Relaxed structures from a DFT study of one Sb atom on free-standing graphene with a six-atom hole (one ring) whose 6 rim atoms are replaced by N

They can include metastable forms and reference structures, such as a clean host or a free molecule. Learned potentials proposed many of the starting structures, and made any amorphous part.

A slab (C60N6Sb), relaxed in r2SCAN+rVV10:
67
Lattice="14.7285 0 0 -7.3642 12.7552 0 0 0 14" pbc="T T F"
Sb -0.336 0.599 7
C 3.603 0.717 6.995
C 6.127 0.694 6.992
C 8.616 0.696 6.993
C 11.125 0.709 6.997
N 2.426 1.403 6.999
C 4.875 1.395 6.991
C 7.369 1.403 6.987
C 9.867 1.399 6.99
N 12.325 1.424 6.997
N -0.028 2.798 7.004
C 2.44 2.757 7.001
C 4.893 2.813 6.988
C 7.365 2.818 6.98
C 9.835 2.818 6.983
C 12.288 2.8 6.996
C -1.204 3.517 7.002
C 1.186 3.484 7.007
C 3.661 3.516 6.996
C 6.131 3.527 6.982
C 8.6 3.527 6.978
C 11.063 3.53 6.988
C -1.222 4.939 7.007
C 1.219 4.91 7.013
C 3.675 4.938 7.001
C 6.136 4.945 6.983
C 8.594 4.95 6.977
C 11.054 4.948 6.989
C 2.452 5.644 7.013
C -2.451 5.659 7
C 0.003 5.652 7.016
C 4.907 5.659 6.994
C 7.365 5.66 6.979
C 9.821 5.666 6.982
C -2.455 7.081 7.004
C 0.008 7.071 7.02
C 2.465 7.072 7.018
C 4.917 7.081 7
C 7.366 7.086 6.984
C 9.816 7.086 6.986
C -3.685 7.799 6.997
C -1.223 7.79 7.015
C 1.237 7.789 7.023
C 3.697 7.795 7.012
C 6.146 7.807 6.994
C 8.587 7.807 6.986
C -3.695 9.219 7
C -1.224 9.206 7.014
C 1.243 9.206 7.021
C 3.717 9.225 7.014
C 6.203 9.238 6.999
C 8.533 9.241 6.992
C -2.463 9.921 7.006
C 0.009 9.917 7.017
C 2.48 9.924 7.017
N 7.371 9.908 6.997
C -4.913 9.986 6.995
C 4.935 9.989 7.006
N -4.911 11.322 6.995
C -2.475 11.336 7.002
C 0.008 11.332 7.009
C 2.49 11.339 7.01
N 4.938 11.344 7.003
C -3.747 12.007 6.997
C -1.233 12.039 7.002
C 1.247 12.041 7.005
C 3.759 12.02 7.004

A slab (C60N6Sb), relaxed in r2SCAN+rVV10:
67
Lattice="14.7285 0 0 -7.3642 12.7552 0 0 0 14" pbc="T T F"
C 3.617 0.743 7.01
C 6.126 0.71 7
C 8.596 0.707 6.99
C 11.073 0.712 6.99
N 2.459 1.416 7.013
C 4.886 1.414 7.006
C 7.357 1.416 6.996
C 9.829 1.408 6.99
N 12.283 1.368 6.996
N -0.001 2.805 7.008
C 2.455 2.763 7.011
C 4.9 2.832 7.005
C 7.364 2.837 6.998
C 9.831 2.827 6.994
C 12.302 2.765 7
C -1.176 3.489 7.006
C 1.171 3.485 7.01
C 3.665 3.528 7.008
C 6.135 3.546 7.002
C 8.599 3.543 6.997
C 11.076 3.51 6.999
C -1.22 4.928 7.009
C 1.223 4.922 7.009
C 11.059 4.945 7.005
C 3.68 4.955 7.006
C 6.139 4.968 7.002
C 8.596 4.966 7.001
C 0 5.644 7.008
C -2.45 5.653 7.008
C 2.451 5.655 7.006
C 4.906 5.675 7.003
C 7.365 5.681 7.002
C 9.823 5.67 7.005
C -2.456 7.082 7.009
C 0.002 7.075 7.005
C 2.462 7.084 7.001
C 4.915 7.102 7
C 7.364 7.111 7.003
C 9.816 7.101 7.009
C -3.689 7.802 7.011
C -1.23 7.788 7.006
C 1.227 7.789 7.001
C 3.692 7.808 6.998
C 6.139 7.826 7.001
C 8.583 7.835 7.007
C -3.702 9.23 7.012
C -1.231 9.211 7.005
C 1.234 9.212 6.995
C 3.711 9.243 6.993
C 6.186 9.263 6.999
C 8.534 9.275 7.008
C -2.469 9.927 7.008
C -0.004 9.919 6.998
C 2.461 9.926 6.991
C -4.918 9.996 7.012
C 4.929 9.985 6.994
N 7.352 9.951 7.004
N -4.907 11.346 7.013
C -2.477 11.345 7.007
C -0.006 11.34 6.995
C 2.465 11.343 6.987
N 4.916 11.379 6.992
C -3.75 12.016 7.011
C -1.243 12.046 7
C 1.228 12.048 6.989
C 3.706 12.039 6.988
Sb 6.667 12.746 7.001
